Relaxed structures from a DFT study of the aqueous equilibrium [SbF(OH)2(H2O)] ⇌ [SbF(OH)3]⁻ + H⁺

They can include metastable forms and fragments. Learned potentials proposed many of the starting structures.

A dissolved species (1 F, 2 H, 2 O and 1 Sb atoms, singlet), relaxed in B3LYP-D4 in a continuum of water:
6
pbc="F F F"
Sb 0.625 -0.15 0.611
F 0.413 1.843 0.525
O 0.57 -0.313 -1.379
O -1.351 -0.434 0.556
H -1.72 -0.57 1.446
H 1.463 -0.377 -1.759

A dissolved species (1 F, 4 H, 3 O and 1 Sb atoms, singlet), relaxed in B3LYP-D4 in a continuum of water:
9
pbc="F F F"
Sb -0.472 -0.604 0.349
F -1.221 1.17 -0.232
O -1.628 -1.55 -1.025
O 1.002 -0.547 -1.003
O 1.393 1.067 1.411
H -2.426 -1.922 -0.615
H 0.712 -0.92 -1.853
H 1.006 1.527 2.174
H 1.636 1.778 0.796

A dissolved species (1 F, 2 H, 2 O and 1 Sb atoms, singlet), relaxed in B3LYP-D4 in a continuum of water:
6
pbc="F F F"
Sb -0.944 0.502 0.044
F 0.301 1.701 -0.975
O 0.25 0.446 1.638
O -0.085 -1.133 -0.727
H 1.098 0 1.463
H -0.621 -1.515 -1.444

A dissolved species (1 F, 4 H, 3 O and 1 Sb atoms, singlet), relaxed in B3LYP-D4 in a continuum of water:
9
pbc="F F F"
Sb -0.549 -0.557 0.38
F -1.3 1.288 0.111
O -1.858 -1.301 -0.981
O 0.779 -0.329 -1.102
O 1.341 1.051 1.511
H -2.606 -1.743 -0.545
H 0.411 -0.629 -1.951
H 1.656 1.707 0.868
H 2.125 0.513 1.71

A dissolved species (1 F, 4 H, 3 O and 1 Sb atoms, singlet), relaxed in B3LYP-D4 in a continuum of water:
9
pbc="F F F"
Sb -0.529 -0.905 -0.668
F -1.537 -2.53 -0.017
O -1.584 0.096 0.726
O 0.939 1.254 -0.671
O 0.913 -1.48 0.616
H 1.766 -1.072 0.392
H 1.038 1.618 0.224
H -1.523 1.055 0.583
H 0.519 1.964 -1.185

A dissolved species (1 F, 6 H, 4 O and 1 Sb atoms, singlet), relaxed in B3LYP-D4 in a continuum of water:
12
pbc="F F F"
Sb -0.12 -0.184 0.892
F -0.931 1.234 2.097
O -1.834 -1.212 1.205
O 0.23 -2.235 -0.835
O -0.99 0.672 -0.712
O 1.623 2.077 0.408
H -1.706 -2.157 1.025
H 1.156 -2.248 -1.126
H -0.277 -2.049 -1.642
H -0.393 1.326 -1.112
H 1.114 2.877 0.201
H 2.129 1.9 -0.401

A dissolved species with 12 outer waters (1 F, 28 H, 15 O and 1 Sb atoms, singlet), relaxed in B3LYP-D4 in a continuum of water:
45
pbc="F F F"
Sb 0.307 -0.705 -2.36
F -0.83 -2.414 -2.018
O -1.259 0.231 -1.535
O 1.529 1.41 -2.158
O 1.213 -1.053 -0.587
H 2.177 -1.268 -0.701
H 1.454 1.822 -1.262
H -1.183 1.219 -1.494
H 1.106 2.064 -2.772
O 0.033 3.161 -3.634
H 0.408 4.04 -3.795
H -0.521 3.258 -2.822
O -2.017 -0.326 0.992
H -1.816 -0.147 0.035
H -1.16 -0.097 1.42
O -3.441 3.682 0.144
H -3.655 2.894 0.708
H -4.204 3.785 -0.445
O 1.261 -1.68 3.442
H 2.193 -1.814 3.672
H 1.094 -2.286 2.678
O 0.742 -3.114 1.149
H -0.215 -3.314 1.026
H 0.884 -2.373 0.508
O -1.935 -3.077 0.391
H -1.608 -2.92 -0.522
H -2.053 -2.163 0.735
O 1.107 2.621 0.298
H 1.003 1.896 0.963
H 1.731 3.258 0.676
O -1.186 2.958 -1.216
H -0.443 2.998 -0.574
H -1.999 3.253 -0.735
O 0.604 0.345 1.651
H 0.923 -0.214 2.395
H 0.865 -0.159 0.837
O 3.778 -1.939 -0.815
H 3.608 -2.827 -0.411
H 4.42 -1.512 -0.228
O -3.932 1.478 1.673
H -3.841 1.658 2.622
H -3.224 0.812 1.466
O 3.046 -4.347 0.323
H 2.888 -5.034 -0.342
H 2.148 -4.062 0.621

A dissolved species with 12 outer waters (1 F, 26 H, 14 O and 1 Sb atoms, singlet), relaxed in B3LYP-D4 in a continuum of water:
42
pbc="F F F"
Sb 2.441 -0.241 2.127
F 2.195 1.743 2.122
O 2.58 -0.252 0.134
O 0.468 -0.53 2.001
H 0.038 -0.568 2.902
H 3.359 -0.793 -0.185
O -5.424 0.195 -1.148
H -5.653 1.05 -1.545
H -5.772 -0.461 -1.773
O 2.665 2.152 -1.174
H 2.931 1.946 -2.083
H 2.664 1.281 -0.706
O 2.686 -3.189 -2.376
H 1.927 -2.584 -2.173
H 2.802 -3.141 -3.337
O -2.7 -0.081 -0.696
H -2.195 0.153 -1.514
H -3.657 0.023 -0.9
O -0.05 2.746 -1.175
H 0.921 2.576 -1.156
H -0.397 2.356 -0.34
O 4.52 -1.839 -0.85
H 5.155 -1.373 -1.415
H 3.949 -2.358 -1.474
O 0.773 -1.393 -1.611
H 1.375 -0.91 -0.995
H 0.092 -1.774 -1.004
O -1.077 -2.107 0.304
H -1.761 -1.468 0.003
H -0.54 -1.6 0.955
O -0.908 0.574 -2.689
H -0.598 1.395 -2.236
H -0.269 -0.115 -2.391
O -1.195 1.445 1.024
H -1.827 0.936 0.461
H -0.533 0.771 1.31
O -0.873 -0.492 4.351
H -1.41 0.318 4.16
H -0.312 -0.255 5.106
O -2.337 1.665 3.504
H -2.093 2.518 3.895
H -1.959 1.682 2.588

A dissolved species with 12 outer waters (1 F, 30 H, 16 O and 1 Sb atoms, singlet), relaxed in B3LYP-D4 in a continuum of water:
48
pbc="F F F"
Sb 1.233 1.159 1.555
F 1.183 2.407 3.158
O -0.566 0.487 2.171
O 0.769 -0.254 -0.714
O 0.337 2.59 0.464
O 3.449 3.094 0.954
H -0.608 -0.494 2.065
H 1.001 -1.176 -0.461
H -0.097 -0.299 -1.187
H 0.97 2.93 -0.212
H 3.083 3.351 0.085
H 4.224 2.553 0.741
O -3.007 1.121 1.16
H -2.114 0.985 1.57
H -2.806 1.627 0.347
O 2.139 3.345 -1.581
H 1.362 3.519 -2.166
H 2.451 2.44 -1.811
O 3.002 0.702 -1.834
H 2.122 0.336 -1.547
H 3.139 0.373 -2.735
O -0.209 3.759 -2.996
H -0.237 3.323 -3.861
H -0.84 3.249 -2.431
O -4.268 -3.38 1.618
H -4.656 -4.02 1.003
H -3.858 -2.685 1.046
O -2.86 -1.475 0.204
H -2.016 -1.746 0.641
H -3.037 -0.572 0.569
O 1.814 -2.625 0.273
H 1.898 -3.38 -0.328
H 2.687 -2.157 0.243
O 4.069 -1.075 0.092
H 4.874 -1.511 -0.225
H 3.824 -0.439 -0.619
O -1.971 -4.264 2.862
H -2.844 -4.009 2.47
H -2.088 -4.17 3.82
O -1.778 2.321 -1.198
H -1.02 2.355 -0.559
H -1.753 1.41 -1.567
O -1.663 -0.353 -1.961
H -1.779 -0.798 -2.813
H -2.189 -0.865 -1.293
O -0.625 -2.219 1.628
H 0.231 -2.479 1.23
H -0.976 -2.99 2.135

A dissolved species with 12 outer waters (1 F, 30 H, 16 O and 1 Sb atoms, singlet), relaxed in B3LYP-D4 in a continuum of water:
48
pbc="F F F"
Sb -1.337 0.075 -1.49
F -2.285 -1.774 -1.487
O -2.754 0.59 -0.174
O -0.291 2.267 -0.797
O -0.163 -0.685 -0.037
H 0.766 -0.878 -0.336
H 0.124 2.114 0.085
H -2.842 1.575 -0.097
H 0.453 2.425 -1.442
O 0.482 -1.925 -4.102
H 0.226 -2.529 -3.375
H 1.114 -1.292 -3.7
O -1.364 1.535 3.508
H -1.239 1.363 4.453
H -1.914 0.777 3.158
O 1.811 -3.877 -0.369
H 2.402 -4.496 -0.822
H 1 -3.838 -0.932
O -0.41 -3.628 -1.99
H -0.817 -4.453 -2.296
H -1.158 -3.04 -1.735
O -0.987 -2.497 1.792
H -0.635 -1.887 1.094
H -0.269 -2.578 2.438
O -2.786 -0.427 2.358
H -2.805 -0.069 1.434
H -2.194 -1.21 2.287
O -2.549 3.869 2.688
H -1.935 4.594 2.88
H -2.111 3.059 3.049
O 3.111 0.078 1.773
H 3.82 0.733 1.677
H 2.276 0.605 1.82
O -2.755 3.346 -0.019
H -1.835 3.25 -0.34
H -2.667 3.574 0.938
O 0.644 1.293 1.62
H 0.022 1.424 2.373
H 0.287 0.506 1.135
O 1.631 2.524 -2.652
H 1.943 1.592 -2.781
H 2.418 3.022 -2.383
O 2.439 -1.236 -0.553
H 2.793 -0.845 0.281
H 2.358 -2.214 -0.433
O 2.336 -0.095 -2.977
H 3.182 -0.205 -3.438
H 2.464 -0.512 -2.085

A dissolved species (1 F, 3 H, 3 O and 1 Sb atoms, charge -1, singlet), relaxed in B3LYP-D4 in a continuum of water:
8
pbc="F F F"
Sb 0.164 -0.858 0.453
F -0.005 -1.545 -1.638
O -1.564 0.101 -0.054
O 1.431 0.48 -0.424
O 0.209 0.437 2.105
H -1.815 -0.202 -0.943
H 1.525 0.224 -1.357
H 0.056 1.363 1.858

A dissolved species (1 F, 3 H, 3 O and 1 Sb atoms, charge -1, singlet), relaxed in B3LYP-D4 in a continuum of water:
8
pbc="F F F"
Sb 0.508 0.558 0.236
F 0.926 -0.929 1.824
O 0.783 -1.086 -0.932
O -0.391 1.322 -1.511
O -1.408 0.125 0.778
H -0.135 2.252 -1.614
H -1.364 -0.437 1.569
H 1.081 -1.805 -0.35

A dissolved species (1 F, 3 H, 3 O and 1 Sb atoms, charge -1, singlet), relaxed in B3LYP-D4 in a continuum of water:
8
pbc="F F F"
Sb -0.668 -0.406 0.326
F -0.135 -2.439 -0.28
O -0.295 -0.062 -1.644
O 1.282 -0.415 0.932
O -0.54 1.717 0.389
H -1.038 2.035 1.158
H -0.126 -0.925 -2.057
H 1.52 0.495 1.177

A dissolved species (1 F, 3 H, 3 O and 1 Sb atoms, charge -1, singlet), relaxed in B3LYP-D4 in a continuum of water:
8
pbc="F F F"
Sb -0.663 -0.139 -0.648
F 0.122 -0.221 -2.657
O -0.644 0.056 1.494
O 0.862 -1.454 -0.336
O 0.491 1.541 -0.603
H -1.552 -0.039 1.824
H 0.907 -1.627 0.619
H 0.476 1.883 0.307

A dissolved species (1 F, 3 H, 3 O and 1 Sb atoms, charge -1, singlet), relaxed in B3LYP-D4 in a continuum of water:
8
pbc="F F F"
Sb 0.457 0.575 0.305
F -1.509 1.449 0.823
O -0.474 0.327 -1.493
O -0.377 -1.04 1.218
O 1.795 -0.892 -0.408
H -1.319 0.805 -1.451
H -1.223 -0.749 1.597
H 2.651 -0.475 -0.592

A dissolved species (1 F, 3 H, 3 O and 1 Sb atoms, charge -1, singlet), relaxed in B3LYP-D4 in a continuum of water:
8
pbc="F F F"
Sb -0.105 0.413 -0.905
F -2.21 0.897 -0.593
O 1.872 -0.251 -0.537
O 0.039 1.273 0.94
O -0.763 -1.409 -0.253
H -0.004 -2.013 -0.207
H 2.012 -0.524 0.385
H -0.841 1.615 1.17

A dissolved species with 12 outer waters (1 F, 27 H, 15 O and 1 Sb atoms, charge -1, singlet), relaxed in B3LYP-D4 in a continuum of water:
44
pbc="F F F"
Sb -0.044 -1.287 -1.503
F -0.712 -1.944 -3.678
O -1.967 -0.645 -1.36
O 0.637 0.37 -2.453
O 0.286 -0.255 0.266
H -2.537 -1.025 -2.064
H 0.663 0.266 -3.43
H -0.031 0.674 0.294
O -0.489 -1.673 2.419
H -0.236 -1.131 1.623
H -0.776 -1.003 3.085
O -0.327 2.583 0.434
H 0.399 2.699 -0.229
H -1.155 2.445 -0.086
O -2.55 1.958 -1.053
H -3.373 1.993 -0.543
H -2.358 0.987 -1.169
O -3.314 -1.844 -3.592
H -3.635 -1.163 -4.202
H -2.345 -1.928 -3.784
O 3.942 1.803 0.169
H 3.543 1.122 0.762
H 4.598 1.324 -0.36
O 0.751 1.982 2.913
H 1.443 1.349 2.616
H 0.299 2.229 2.073
O 2.496 0.109 1.735
H 2.551 -0.686 2.309
H 1.733 -0.085 1.125
O 2.089 -2.23 3.222
H 2.139 -2.128 4.184
H 1.132 -2.104 3
O 0.434 -0.204 -5.242
H 1.241 -0.582 -5.622
H -0.017 -0.961 -4.785
O -1.012 0.358 4.221
H -1.893 0.757 4.148
H -0.4 1 3.773
O 1.739 2.602 -1.38
H 2.53 2.319 -0.866
H 1.396 1.775 -1.802
O -2.472 -3.196 1.265
H -1.782 -2.665 1.731
H -2.615 -3.966 1.834

A dissolved species with 12 outer waters (1 F, 29 H, 16 O and 1 Sb atoms, charge -1, singlet), relaxed in B3LYP-D4 in a continuum of water:
47
pbc="F F F"
Sb 0.738 -1.081 -1.143
F 0.235 -1.686 -3.397
O -1.195 -0.46 -1.117
O 1.399 0.648 -2.004
O 0.957 -0.145 0.691
H -1.697 -0.799 -1.892
H 1.498 0.562 -2.98
H 0.468 0.711 0.81
O -1.968 -3.985 -0.013
H -1.192 -4.14 0.571
H -2.305 -3.121 0.294
O 2.252 4.405 -0.775
H 2.657 4.963 -1.455
H 2.78 3.563 -0.783
O 1.494 0.115 -4.782
H 0.957 -0.632 -4.407
H 0.86 0.668 -5.262
O -2.361 -1.544 -3.477
H -2.738 -2.415 -3.283
H -1.386 -1.701 -3.583
O -2.696 1.124 2.242
H -2.776 0.242 1.794
H -3.591 1.49 2.292
O -1.09 0.346 4.362
H -1.622 0.044 5.113
H -1.743 0.686 3.706
O -0.172 -1.632 2.623
H -0.429 -1.011 3.342
H 0.301 -1.075 1.946
O -0.04 2.947 -1.481
H 0.422 2.104 -1.71
H 0.699 3.57 -1.299
O 3.433 0.504 1.495
H 2.507 0.231 1.243
H 3.331 1.011 2.314
O 0.225 -4.193 1.741
H 0.097 -3.326 2.193
H 0.111 -4.859 2.435
O 3.502 1.989 -0.873
H 2.775 1.483 -1.313
H 3.579 1.557 0.009
O -0.359 2.222 1.162
H -0.412 2.529 0.226
H -1.261 1.943 1.428
O -2.483 -1.329 1.073
H -2.035 -0.99 0.251
H -1.726 -1.533 1.67
